Relaxed structures from a DFT study of interstitial Ru in GeSi3 (P-4m2)

They can include metastable forms and reference structures, such as a clean host or a free molecule. Learned potentials proposed many of the starting structures, and made any amorphous part.

A periodic cell (Ge12RuSi36, charge +2), relaxed in r2SCAN:
49
Lattice="-3.8855 -7.7711 -5.4926 3.8855 -7.7711 5.4926 -7.7711 3.8855 5.4926" pbc="T T T"
Si -1.941 -9.725 -2.734
Si -5.865 -5.829 -2.712
Si -1.954 -11.665 -1.397
Si -5.823 -7.784 -1.392
Si -1.947 -7.79 -1.419
Si -5.821 -3.858 -1.416
Si -1.95 -3.865 -1.423
Ge -3.892 -11.647 0.021
Ge -7.765 -7.772 0.009
Ge -3.878 -7.762 0
Ge -7.781 -3.91 -0.027
Ge -3.882 -3.874 -0.01
Ge -0.01 -3.887 -0.013
Ge -0.032 -0.02 0.013
Si -0.058 -13.596 1.434
Si -3.872 -9.693 1.416
Si 0.022 -9.683 1.413
Si -7.802 -5.833 1.412
Si -3.871 -5.817 1.375
Si -0.021 -5.822 1.395
Si 0.011 -1.957 1.421
Si -7.71 -1.95 1.432
Si -3.852 -1.943 1.384
Si -1.924 -9.715 2.729
Si -5.821 -5.807 2.682
Si -1.953 -5.821 2.746
Si 1.92 -5.82 2.738
Si -9.689 -1.936 2.744
Si -5.814 -9.787 2.772
Si 1.941 -9.692 2.76
Si -5.771 -1.973 2.751
Si -1.937 -1.942 2.751
Si -5.853 -11.751 4.057
Si -1.923 -7.781 4.062
Si -5.823 -7.703 4.059
Si 1.921 -7.744 4.081
Si -5.82 -3.917 4.104
Si -1.932 -3.882 4.093
Si -5.83 -0.039 4.106
Ru -5.825 -9.673 5.522
Ge -0.005 -7.757 5.512
Ge -7.766 -7.72 5.482
Ge -3.862 -7.748 5.485
Ge -7.771 -3.873 5.473
Ge -3.863 -3.888 5.504
Si -3.906 -5.823 6.922
Si -0.014 -5.817 6.896
Si -3.895 -1.933 6.927
Si -1.956 -5.909 8.226

A periodic cell (Ge12RuSi36, charge +4), relaxed in r2SCAN:
49
Lattice="-3.8855 -7.7711 -5.4926 3.8855 -7.7711 5.4926 -7.7711 3.8855 5.4926" pbc="T T T"
Si -1.948 -9.74 -2.736
Si -5.854 -5.815 -2.718
Si -1.957 -11.681 -1.407
Si -5.82 -7.777 -1.391
Si -1.956 -7.795 -1.414
Si -1.965 -3.868 -1.42
Si -5.833 -3.846 -1.403
Ge -3.886 -11.641 -0.004
Ge -7.749 -7.769 0.004
Ge -3.884 -7.778 -0.012
Ge -7.785 -3.918 -0.018
Ge -3.893 -3.885 -0.019
Ge -0.04 -0.024 0.008
Si -0.039 -13.59 1.447
Si 0.02 -9.707 1.426
Si -7.803 -5.832 1.439
Si -3.861 -5.83 1.404
Si -0.031 -5.826 1.395
Si 0.007 -1.963 1.433
Si -3.862 -1.95 1.413
Si -3.897 -9.706 1.454
Si -7.725 -1.943 1.45
Si -1.931 -9.715 2.719
Si -5.812 -5.766 2.683
Si -1.943 -5.818 2.749
Si 1.91 -5.821 2.711
Si -9.69 -1.947 2.739
Si -1.936 -1.943 2.746
Si -5.819 -9.744 2.798
Si 1.941 -9.692 2.753
Si -5.773 -1.953 2.757
Si -5.86 -11.77 4.078
Si -1.912 -7.787 4.057
Si -5.806 -7.673 4.074
Si 1.923 -7.736 4.065
Si -5.818 -3.888 4.138
Si -1.934 -3.872 4.104
Si -5.823 -0.001 4.123
Ru -5.834 -9.709 5.455
Ge -3.838 -7.77 5.475
Ge 0.006 -7.776 5.492
Ge -7.772 -7.738 5.465
Ge -7.782 -3.886 5.467
Ge -3.857 -3.879 5.507
Ge -7.786 -0.005 5.459
Si -3.918 -5.833 6.911
Si 0.018 -5.82 6.882
Si -3.889 -1.93 6.954
Si -1.939 -5.892 8.172

A periodic cell (Ge12RuSi36), relaxed in r2SCAN:
49
Lattice="-3.8855 -7.7711 -5.4926 3.8855 -7.7711 5.4926 -7.7711 3.8855 5.4926" pbc="T T T"
Si -1.93 -9.719 -2.691
Si -5.889 -5.863 -2.722
Si -1.92 -11.693 -1.403
Si -5.829 -7.796 -1.379
Si -1.934 -7.762 -1.391
Si -5.828 -3.889 -1.417
Si -1.945 -3.915 -1.394
Ge 0.014 -11.678 0.026
Ge -7.772 -7.786 0.03
Ge -3.875 -7.801 0.015
Ge -7.781 -3.926 -0.013
Ge -3.889 -3.903 0.004
Ge -0.003 -3.888 0.016
Ge 0.01 -0.031 0.025
Si -3.89 -9.747 1.4
Si 0.033 -9.733 1.412
Si -3.899 -5.852 1.4
Si -7.793 -5.844 1.435
Si -0.005 -5.842 1.409
Si -3.857 -1.965 1.402
Si -0.071 -13.62 1.477
Si -7.71 -1.985 1.461
Si 0.03 -1.956 1.451
Si -1.932 -9.742 2.714
Si -5.835 -5.803 2.749
Si -1.955 -5.845 2.746
Si -9.709 -1.955 2.743
Si -5.812 -9.719 2.767
Si 1.939 -9.734 2.789
Si -1.931 -1.961 2.766
Si -5.778 -1.949 2.775
Si -5.836 -11.705 4.047
Si -5.821 -7.749 4.03
Si -1.933 -7.812 4.057
Si 1.961 -7.764 4.091
Si -5.819 -3.889 4.107
Si -1.935 -3.916 4.094
Si -5.827 -0.001 4.111
Ge -3.866 -7.827 5.487
Ge 0.005 -7.801 5.499
Ge -7.76 -3.898 5.506
Ge -3.877 -3.934 5.508
Ge 0.013 -3.919 5.497
Ru -5.82 -9.724 5.601
Si -3.926 -5.888 6.908
Si -0.04 -5.856 6.888
Si -3.864 -1.984 6.906
Si -1.979 -5.868 8.225
Si -5.819 -1.956 8.225

A periodic cell (Ge12RuSi36, atomic moments summing to 1.5 μB), relaxed in r2SCAN:
49
Lattice="-3.8855 -7.7711 -5.4926 3.8855 -7.7711 5.4926 -7.7711 3.8855 5.4926" pbc="T T T"
Si -1.939 -9.717 -2.736
Si -5.863 -5.834 -2.722
Si -1.949 -11.661 -1.404
Si -5.832 -7.779 -1.392
Si -1.942 -7.769 -1.418
Si -5.825 -3.876 -1.412
Si -1.942 -3.879 -1.422
Ge -3.891 -11.657 0.01
Ge -0.01 -11.627 0.001
Ge -7.771 -7.775 0.023
Ge -3.879 -7.775 0.002
Ge -7.758 -3.911 0.005
Ge -3.876 -3.879 -0.01
Ge -0.003 -3.879 -0.005
Ge -0.022 -0.02 0.011
Si -0.061 -13.594 1.435
Si -3.885 -9.714 1.407
Si 0.008 -9.699 1.398
Si -7.78 -5.834 1.414
Si -3.879 -5.823 1.385
Si -0.002 -5.821 1.393
Si -7.715 -1.945 1.433
Si -3.866 -1.945 1.392
Si 0.011 -1.947 1.411
Si -1.936 -9.717 2.738
Si 1.937 -9.707 2.748
Si -5.82 -5.801 2.726
Si -1.943 -5.826 2.743
Si 1.935 -5.826 2.748
Si -9.706 -1.939 2.739
Si -5.826 -9.725 2.758
Si -5.787 -1.942 2.765
Si -1.937 -1.945 2.752
Si -5.827 -7.723 4.042
Si -5.83 -11.706 4.052
Si -1.936 -7.778 4.07
Si 1.937 -7.764 4.081
Si -5.819 -3.887 4.096
Si -1.943 -3.89 4.09
Si -5.82 -0.003 4.101
Ru -5.829 -9.707 5.531
Ge -3.862 -7.758 5.49
Ge -0.002 -7.775 5.497
Ge -7.77 -3.874 5.485
Ge -3.88 -3.891 5.504
Si -3.9 -5.833 6.898
Si -0.014 -5.833 6.886
Si -3.891 -1.95 6.908
Si -1.954 -5.858 8.227

A periodic cell (Ge12RuSi36, charge -2), relaxed in r2SCAN:
49
Lattice="-3.8855 -7.7711 -5.4926 3.8855 -7.7711 5.4926 -7.7711 3.8855 5.4926" pbc="T T T"
Ge -3.882 -7.748 -5.471
Si -5.873 -5.836 -2.721
Si -1.932 -11.663 -1.399
Si -5.839 -7.773 -1.39
Si -1.937 -7.742 -1.427
Si -5.834 -3.882 -1.408
Si -1.933 -3.901 -1.438
Ge -7.767 -7.776 0.04
Ge -3.871 -7.776 0.004
Ge -7.775 -3.883 0.011
Ge -3.863 -3.88 -0.019
Si -3.91 -9.72 1.41
Si 0.012 -9.719 1.383
Si -7.77 -5.821 1.411
Si -3.886 -5.814 1.391
Si 0.005 -5.821 1.401
Si -7.712 -1.947 1.444
Si -3.868 -1.947 1.396
Si 0.024 -1.923 1.398
Si -0.085 -13.574 1.478
Si -1.939 -9.73 2.728
Si -5.815 -5.795 2.74
Si -1.944 -5.833 2.743
Si -9.714 -1.939 2.701
Si -5.837 -9.714 2.78
Si -9.702 -5.822 2.759
Si 1.946 -5.832 2.754
Si -5.795 -1.931 2.769
Si -1.925 -1.941 2.75
Si -5.828 -11.682 4.021
Si -5.853 -7.726 3.98
Si -1.956 -7.792 4.076
Si 1.956 -7.771 4.092
Si -5.809 -3.874 4.092
Si -1.94 -3.894 4.087
Si -5.806 -0.001 4.103
Ge -7.757 -7.771 5.491
Ge -3.9 -7.791 5.476
Ge -0.002 -7.782 5.499
Ge -7.76 -3.874 5.486
Ge -3.88 -3.905 5.508
Ge 0 -3.9 5.505
Ge -7.765 0.013 5.489
Ru -5.859 -9.698 5.557
Si -3.896 -5.861 6.88
Si -0.031 -5.847 6.896
Si -3.877 -1.961 6.914
Si -5.828 -5.83 8.235
Si -1.965 -5.843 8.242

A periodic cell (Ge12RuSi36, charge -1, atomic moments summing to 0.7 μB), relaxed in r2SCAN:
49
Lattice="-3.8855 -7.7711 -5.4926 3.8855 -7.7711 5.4926 -7.7711 3.8855 5.4926" pbc="T T T"
Si -1.934 -9.726 -2.72
Si -5.874 -5.857 -2.717
Si -1.934 -11.684 -1.4
Si -5.832 -7.797 -1.382
Si -1.937 -7.764 -1.412
Si -5.829 -3.899 -1.405
Si -1.94 -3.922 -1.414
Ge -0.001 -11.672 0.016
Ge -7.771 -7.79 0.034
Ge -3.871 -7.794 0.011
Ge -7.76 -3.915 0.016
Ge -3.875 -3.901 -0.002
Ge -0.001 -3.901 0.01
Ge -0.005 -0.023 0.022
Si -3.899 -9.739 1.405
Si 0.01 -9.734 1.403
Si -7.773 -5.846 1.425
Si -3.887 -5.843 1.403
Si 0.006 -5.846 1.407
Si -3.863 -1.963 1.402
Si 0.021 -1.958 1.418
Si -0.081 -13.617 1.462
Si -7.7 -1.97 1.458
Si -1.943 -9.742 2.735
Si -9.713 -1.958 2.72
Si -5.825 -9.73 2.773
Si 1.936 -9.739 2.762
Si -1.941 -5.85 2.751
Si -5.822 -5.824 2.758
Si -5.782 -1.955 2.782
Si -1.929 -1.965 2.76
Si -5.827 -7.76 4.033
Si -5.821 -11.695 4.051
Si -1.946 -7.807 4.078
Si 1.952 -7.789 4.091
Si -5.812 -3.898 4.106
Si -1.941 -3.914 4.096
Si -5.817 -0.016 4.11
Ge -3.871 -7.802 5.504
Ge -0.001 -7.795 5.503
Ge -7.766 -3.899 5.497
Ge -3.879 -3.926 5.516
Ge 0.003 -3.917 5.506
Ru -5.829 -9.721 5.607
Si -3.899 -5.871 6.907
Si -0.03 -5.857 6.9
Si -3.873 -1.977 6.908
Si -5.821 -1.966 8.245
Si -1.963 -5.86 8.251

A periodic cell (Ge12RuSi36, charge +1, atomic moments summing to 0.7 μB), relaxed in r2SCAN:
49
Lattice="-3.8855 -7.7711 -5.4926 3.8855 -7.7711 5.4926 -7.7711 3.8855 5.4926" pbc="T T T"
Si -1.935 -9.717 -2.708
Si -5.882 -5.836 -2.722
Si -1.929 -11.678 -1.404
Si -5.826 -7.78 -1.392
Si -1.94 -7.769 -1.404
Si -5.829 -3.863 -1.42
Si -1.949 -3.882 -1.406
Ge -3.877 -11.655 0.006
Ge -7.771 -7.762 0.011
Ge -3.879 -7.774 0.005
Ge -7.787 -3.9 -0.025
Ge -3.889 -3.877 -0.003
Ge -0.008 -3.876 0.003
Ge -0.006 -0.015 0.023
Si -3.879 -9.713 1.401
Si 0.033 -9.701 1.41
Si -7.806 -5.821 1.419
Si -3.89 -5.827 1.384
Si -0.016 -5.825 1.399
Si -7.724 -1.942 1.443
Si -3.855 -1.942 1.391
Si 0.024 -1.948 1.437
Si -0.059 -13.592 1.458
Si -1.926 -9.722 2.715
Si -5.835 -5.787 2.711
Si -1.957 -5.824 2.741
Si -9.705 -1.941 2.749
Si -5.811 -9.73 2.761
Si 1.943 -9.707 2.776
Si -5.78 -1.946 2.755
Si -1.933 -1.943 2.755
Si -5.851 -11.718 4.038
Si -5.823 -7.721 4.028
Si -1.925 -7.789 4.051
Si 1.948 -7.746 4.084
Si -5.82 -3.89 4.097
Si -1.93 -3.893 4.088
Si -5.833 -0.005 4.103
Ru -5.824 -9.702 5.531
Ge -3.867 -7.775 5.469
Ge 0.003 -7.771 5.498
Ge -7.757 -7.749 5.498
Ge -7.764 -3.878 5.487
Ge -3.87 -3.889 5.498
Si -3.924 -5.841 6.901
Si -0.029 -5.826 6.883
Si -3.877 -1.942 6.91
Si -1.974 -5.878 8.211
Si -5.834 -1.939 8.22

A periodic cell (Ge12RuSi36, charge +2), relaxed in r2SCAN:
49
Lattice="-3.8855 -7.7711 -5.4926 3.8855 -7.7711 5.4926 -7.7711 3.8855 5.4926" pbc="T T T"
Si -1.985 -9.707 -2.783
Si -5.8 -5.814 -2.751
Ru -3.884 -7.731 -2.729
Si -1.985 -11.643 -1.41
Si -5.793 -3.872 -1.399
Si -1.969 -3.898 -1.406
Si -5.878 -7.767 -1.333
Si -1.891 -7.772 -1.347
Ge -3.874 -11.676 0.022
Ge -7.738 -3.891 -0.023
Ge -3.874 -3.861 0.011
Ge -3.849 -7.766 0.054
Si -0.005 -13.536 1.33
Si -0.031 -2.032 1.341
Si -3.887 -9.746 1.403
Si 0.004 -9.741 1.411
Si -0.007 -5.858 1.417
Si -7.781 -5.794 1.405
Si -3.891 -5.79 1.401
Si -7.762 -1.962 1.383
Si -3.889 -1.916 1.403
Si -5.825 -9.709 2.746
Si -1.938 -9.71 2.733
Si -5.829 -5.812 2.74
Si -1.949 -5.824 2.744
Si 1.942 -5.822 2.748
Si -9.724 -1.956 2.719
Si -5.827 -1.937 2.753
Si -1.943 -1.941 2.755
Si -5.795 -11.643 4.089
Si -5.81 -7.76 4.061
Si -1.966 -7.769 4.089
Si 1.912 -7.763 4.101
Si -5.787 -3.881 4.077
Si -1.918 -3.882 4.109
Si -5.84 0.004 4.079
Ge -7.774 -7.737 5.409
Ge -7.76 3.804 5.45
Ge -3.9 -7.773 5.496
Ge -0.026 -7.767 5.485
Ge -7.709 -3.91 5.493
Ge -3.868 -3.882 5.494
Ge -7.792 -0.089 5.451
Ge -3.934 -0.001 5.534
Si -3.869 -5.828 6.894
Si 0.009 -5.846 6.909
Si -3.884 -1.959 6.909
Si -5.808 -5.834 8.234
Si -1.939 -5.825 8.248

A periodic cell (Ge12RuSi36, charge +1, atomic moments summing to 0.8 μB), relaxed in r2SCAN:
49
Lattice="-3.8855 -7.7711 -5.4926 3.8855 -7.7711 5.4926 -7.7711 3.8855 5.4926" pbc="T T T"
Si -5.804 -5.843 -2.749
Si -1.93 -11.667 -1.397
Si -5.784 -7.778 -1.41
Si -1.896 -7.773 -1.375
Si -5.821 -3.898 -1.423
Si -1.963 -3.888 -1.323
Ge -7.782 -3.952 -0.056
Ge -7.709 -7.781 0.008
Ge -3.856 -7.779 0.003
Ge -11.626 -3.886 0.022
Ge -3.918 -3.903 0.036
Ge 0.033 -3.888 0.085
Si -7.777 -2.004 1.316
Si 0.036 -13.587 1.407
Si -3.851 -9.733 1.393
Si 0.048 -9.745 1.403
Si -3.87 -5.853 1.417
Si 0.029 -5.859 1.424
Si -7.769 -5.836 1.411
Si -3.884 -1.927 1.404
Si 0.012 -1.921 1.43
Si -5.803 -9.738 2.724
Si -1.907 -9.733 2.735
Si -5.823 -5.828 2.74
Si -1.92 -5.839 2.747
Si -5.857 -1.942 2.708
Si -9.698 -5.826 2.763
Si -9.675 -1.947 2.764
Si -1.935 -1.942 2.75
Ru -7.725 -0.007 2.774
Si -5.847 -11.69 4.071
Si -5.833 -7.789 4.063
Si -1.893 -7.788 4.06
Si 1.999 -7.782 4.094
Si -5.848 -3.876 4.076
Si -1.917 -3.894 4.072
Si -5.78 0.001 4.161
Ge -3.858 -7.8 5.408
Ge -3.883 -3.85 5.429
Ge -7.751 -7.78 5.483
Ge 0.04 -7.793 5.463
Ge -7.735 -3.901 5.523
Ge 0.01 -3.902 5.493
Si -3.876 -5.803 6.792
Si 0.023 -5.865 6.873
Si -3.869 -1.965 6.891
Si -1.947 -5.861 8.196
Si -5.776 -5.842 8.245
Si -5.797 -1.951 8.244

A periodic cell (Ge12RuSi36, atomic moments summing to 1.5 μB), relaxed in r2SCAN:
49
Lattice="-3.8855 -7.7711 -5.4926 3.8855 -7.7711 5.4926 -7.7711 3.8855 5.4926" pbc="T T T"
Si -5.836 -5.82 -2.756
Si -1.943 -9.689 -2.738
Si -1.932 -11.63 -1.401
Si -5.852 -7.763 -1.424
Si -5.822 -3.874 -1.426
Si -1.937 -3.877 -1.408
Si -2.009 -7.752 -1.343
Ge -7.79 -3.89 -0.076
Ge -0.002 -11.652 0.013
Ge -3.885 -11.643 -0.008
Ge -3.946 -7.754 0.037
Ge -3.885 -3.877 -0.016
Ge -0.009 -3.86 0.006
Ge -0.001 -7.752 0.055
Si -7.798 -5.863 1.316
Si -7.795 -1.891 1.305
Si 0.003 -13.598 1.402
Si -3.906 -9.713 1.405
Si -0.008 -9.716 1.405
Si -3.914 -5.792 1.406
Si -0.012 -5.789 1.407
Si -3.905 -1.944 1.387
Si -0.002 -1.919 1.401
Si -5.851 -9.695 2.746
Si -1.953 -9.7 2.741
Si 1.936 -9.702 2.748
Si -5.872 -5.8 2.732
Si -1.956 -5.801 2.74
Si -9.707 -1.933 2.745
Si -5.859 -1.948 2.722
Si -1.955 -1.933 2.739
Si 1.931 -5.804 2.753
Ru -7.784 -3.873 2.757
Si -5.875 -11.649 4.064
Si -1.947 -7.75 4.067
Si 1.926 -7.756 4.085
Si -5.867 -7.742 4.068
Si -5.797 -3.867 4.138
Si -1.938 -3.866 4.081
Si -5.87 -0.008 4.06
Ge -3.906 -7.721 5.44
Ge -3.924 -0.032 5.446
Ge -0.018 -7.764 5.492
Ge 3.865 -7.759 5.494
Ge -3.857 -3.873 5.515
Si -3.897 -5.825 6.892
Si -0.008 -5.819 6.882
Si -3.901 -1.928 6.898
Si -1.955 -5.828 8.225

A periodic cell (Ge12RuSi36, atomic moments summing to 1.5 μB), relaxed in r2SCAN:
49
Lattice="-3.8855 -7.7711 -5.4926 3.8855 -7.7711 5.4926 -7.7711 3.8855 5.4926" pbc="T T T"
Si -5.848 -5.843 -2.765
Si -1.906 -11.693 -1.434
Si -5.845 -7.787 -1.433
Si -1.949 -7.793 -1.44
Si -5.847 -3.899 -1.43
Si -1.96 -3.896 -1.427
Ge -3.893 -7.777 -0.036
Ge -7.812 -3.891 -0.044
Ge -3.905 -3.901 -0.02
Ge 0.007 -11.595 0.071
Ge -0.006 -0.094 0.086
Si -3.841 -9.733 1.332
Si -7.795 -5.837 1.349
Si -0.008 -13.605 1.405
Si 0.016 -9.665 1.43
Si -3.913 -5.846 1.377
Si -0.06 -5.844 1.357
Si -7.782 -1.96 1.362
Si -3.893 -1.954 1.368
Si -0.006 -2.025 1.441
Si -5.769 -9.735 2.635
Si -1.941 -9.723 2.737
Si -9.693 -5.861 2.733
Si 1.877 -5.853 2.655
Si -5.868 -5.849 2.708
Si -1.979 -5.847 2.728
Si -9.705 -1.957 2.728
Si -5.839 -1.961 2.712
Si -1.968 -1.971 2.741
Si -5.882 -11.667 4.041
Ru -7.771 -9.737 3.961
Si -5.864 -7.798 4.026
Si -1.955 -7.783 4.065
Si 1.959 -7.771 4.071
Si -5.838 -3.906 4.051
Si -1.953 -3.916 4.071
Si -5.845 -0.02 4.054
Ge -3.919 -7.799 5.452
Ge -0.001 -7.768 5.476
Ge -7.779 -3.897 5.456
Ge -3.898 -3.92 5.467
Ge 0.016 -3.925 5.455
Ge -7.783 -0.015 5.459
Ge -3.904 -0.013 5.464
Si -3.904 -1.966 6.841
Si -3.9 -5.86 6.852
Si -0.022 -5.837 6.883
Si -5.804 -5.828 8.235
Si -1.977 -5.843 8.21

A periodic cell (Ge12RuSi36, charge -1, atomic moments summing to 0.7 μB), relaxed in r2SCAN:
49
Lattice="-3.8855 -7.7711 -5.4926 3.8855 -7.7711 5.4926 -7.7711 3.8855 5.4926" pbc="T T T"
Si -1.968 -5.822 -2.758
Si -5.789 -5.804 -2.742
Si -1.989 -3.849 -1.464
Si -1.939 -11.686 -1.444
Si -5.836 -7.757 -1.415
Si -1.952 -7.78 -1.436
Si -5.793 -3.844 -1.427
Ge -3.893 -7.779 -0.027
Ge -0.015 -7.8 -0.016
Ge -7.747 -3.871 -0.009
Ge -0.053 -3.88 -0.025
Ge -3.881 -3.916 0.105
Si -3.938 -9.736 1.341
Si 0.001 -13.615 1.361
Si 0.005 -9.739 1.366
Si -3.876 -5.881 1.419
Si -7.768 -5.827 1.384
Si -0.017 -5.841 1.354
Si -7.779 -1.94 1.408
Si -0.008 -1.947 1.377
Si -3.887 -1.949 1.468
Si -2.02 -9.73 2.634
Si -5.848 -9.726 2.727
Si -1.919 -5.865 2.74
Si 1.907 -5.868 2.717
Si -9.72 -5.842 2.724
Si -5.83 -5.844 2.743
Si -5.843 -1.944 2.769
Si -1.922 -1.94 2.76
Ru 0.029 -9.738 3.843
Si 1.904 -7.831 4.023
Si -5.828 -11.657 4.072
Si -5.818 -7.796 4.075
Si -1.891 -7.831 4.051
Si -5.841 -3.896 4.078
Si -1.929 -3.909 4.055
Si -5.85 0.007 4.088
Ge -7.768 -7.784 5.464
Ge -3.843 -7.802 5.461
Ge 3.848 -7.791 5.455
Ge -3.871 -3.885 5.456
Ge 0.006 -3.916 5.458
Ge -3.9 -0.002 5.49
Ge 0.012 -7.765 5.574
Si -3.804 -5.836 6.824
Si 0.04 -5.809 6.915
Si -3.905 -1.957 6.879
Si -5.715 -5.848 8.096
Si -1.909 -5.829 8.235

A periodic cell (Ge12RuSi36, charge -1, atomic moments summing to 0.7 μB), relaxed in r2SCAN:
49
Lattice="-3.8855 -7.7711 -5.4926 3.8855 -7.7711 5.4926 -7.7711 3.8855 5.4926" pbc="T T T"
Si -1.97 -9.688 -2.746
Si -5.818 -5.785 -2.733
Si -1.995 -5.776 -2.75
Si -1.984 -11.663 -1.457
Si -5.809 -7.734 -1.403
Si -1.971 -7.734 -1.428
Si -5.928 -3.878 -1.327
Si -1.88 -3.871 -1.34
Ge -7.765 -7.759 -0.007
Ge -3.878 -7.766 0.013
Ge -7.847 -3.88 0.043
Ge -3.894 -3.865 0.05
Ge 0.034 -3.863 0.051
Si -0.025 -13.574 1.325
Si -0.022 -9.707 1.287
Si -3.859 -9.725 1.393
Si -7.794 -5.831 1.412
Si -3.885 -5.82 1.399
Si -0.006 -5.832 1.399
Si -7.812 -1.917 1.412
Si -3.899 -1.918 1.414
Si -0.014 -1.9 1.405
Si -5.822 -9.725 2.717
Si 1.901 -9.749 2.731
Si -5.829 -5.823 2.735
Si -1.945 -5.829 2.75
Si -5.846 -1.919 2.742
Si -1.919 -9.745 2.755
Si -1.951 -1.918 2.758
Ru -0.009 -11.602 2.877
Si -5.822 -7.778 4.042
Si -5.868 -11.654 4.07
Si -1.939 -7.788 4.075
Si 1.899 -7.799 4.057
Si -5.839 -3.874 4.068
Si -1.952 -3.88 4.081
Si -5.827 0.014 4.09
Ge -7.79 -7.762 5.385
Ge -3.892 -7.776 5.469
Ge -0.015 -7.757 5.501
Ge 3.836 -7.759 5.458
Ge -7.792 -3.857 5.457
Ge -3.901 -3.894 5.487
Ge -0.007 -3.885 5.483
Si -3.918 -5.845 6.884
Si 0.007 -5.812 6.898
Si -3.889 -1.944 6.872
Si -1.957 -5.827 8.235
Si -5.841 -1.964 8.219

A periodic cell (Ge24RuSi72, charge -1, atomic moments summing to 1.1 μB), relaxed in r2SCAN:
97
Lattice="7.7711 0 -10.9852 3.8855 11.6566 -5.4926 7.7711 3.8855 10.9852" pbc="T T T"
Si 9.716 9.722 -13.727
Si 9.713 7.787 -12.386
Si 9.699 11.658 -12.372
Si 13.601 11.662 -12.416
Ge 11.655 7.778 -10.982
Ge 11.664 11.665 -10.997
Si 7.771 5.833 -9.57
Si 11.655 5.842 -9.567
Si 7.776 9.71 -9.577
Si 11.663 9.73 -9.582
Si 15.543 13.604 -9.587
Si 7.703 1.937 -9.538
Si 9.72 1.945 -8.265
Si 5.826 5.815 -8.23
Si 9.712 5.834 -8.239
Si 9.715 9.719 -8.238
Si 13.605 9.716 -8.241
Si 5.818 3.887 -6.88
Si 9.706 3.887 -6.921
Si 5.829 7.762 -6.893
Si 9.711 7.778 -6.896
Si 13.603 7.777 -6.897
Si 5.812 11.604 -6.934
Si 9.716 11.663 -6.889
Si 13.602 11.664 -6.903
Ge 3.876 0.005 -5.468
Ge 3.876 3.876 -5.47
Ge 7.774 3.884 -5.495
Ge 11.648 3.881 -5.509
Ge 7.77 7.774 -5.49
Ge 11.656 7.771 -5.499
Ge 7.778 11.648 -5.491
Ge 11.663 11.656 -5.488
Ge 15.545 11.663 -5.499
Ge 19.399 15.514 -5.493
Si 7.776 1.948 -4.087
Si 3.885 5.835 -4.085
Si 7.771 5.83 -4.086
Si 11.651 5.829 -4.097
Si 3.888 9.711 -4.077
Si 7.768 9.722 -4.082
Si 11.66 9.714 -4.085
Si 15.537 9.727 -4.091
Si 11.678 13.603 -4.083
Si 15.548 13.606 -4.084
Si 3.883 1.944 -4.047
Si 9.718 1.943 -2.751
Si 9.713 5.828 -2.751
Si 13.591 5.822 -2.751
Si 9.715 9.714 -2.75
Si 17.482 9.746 -2.763
Si 1.939 1.946 -2.723
Si 5.839 1.939 -2.741
Si 5.826 5.823 -2.747
Si 5.83 9.704 -2.745
Si 13.606 9.709 -2.747
Si 9.752 13.597 -2.727
Si 13.611 13.6 -2.739
Si 5.834 3.884 -1.407
Si 9.713 3.891 -1.412
Si 13.589 3.888 -1.412
Si 1.948 3.952 -1.432
Si 5.829 7.768 -1.399
Si 9.711 7.774 -1.41
Si 13.599 7.763 -1.408
Si 9.721 11.651 -1.404
Si 13.6 11.657 -1.406
Ru 1.927 1.939 0.021
Ge 3.91 3.915 0.006
Ge 7.775 3.885 0
Ge 11.652 3.885 -0.002
Ge 7.773 7.769 0
Ge 11.656 7.771 -0.001
Ge 15.522 7.782 0.009
Ge 11.66 11.649 0
Ge 7.768 11.655 -0.011
Ge 15.541 11.653 -0.005
Si 3.944 1.975 1.447
Si 7.77 5.831 1.409
Si 11.643 5.833 1.405
Si 7.774 9.719 1.405
Si 11.659 9.714 1.413
Si 11.655 13.597 1.405
Si 9.716 9.711 2.748
Si 9.713 13.599 2.738
Si 13.602 13.561 2.728
Si 5.831 5.828 2.751
Si 9.709 5.827 2.752
Si 13.564 5.824 2.775
Si 5.837 3.894 4.098
Si 9.716 3.892 4.094
Si 9.713 7.775 4.095
Si 9.712 11.664 4.081
Ge 7.779 3.891 5.507
Ge 7.771 7.77 5.499
Ge 11.652 11.658 5.487
Si 7.773 5.836 6.923
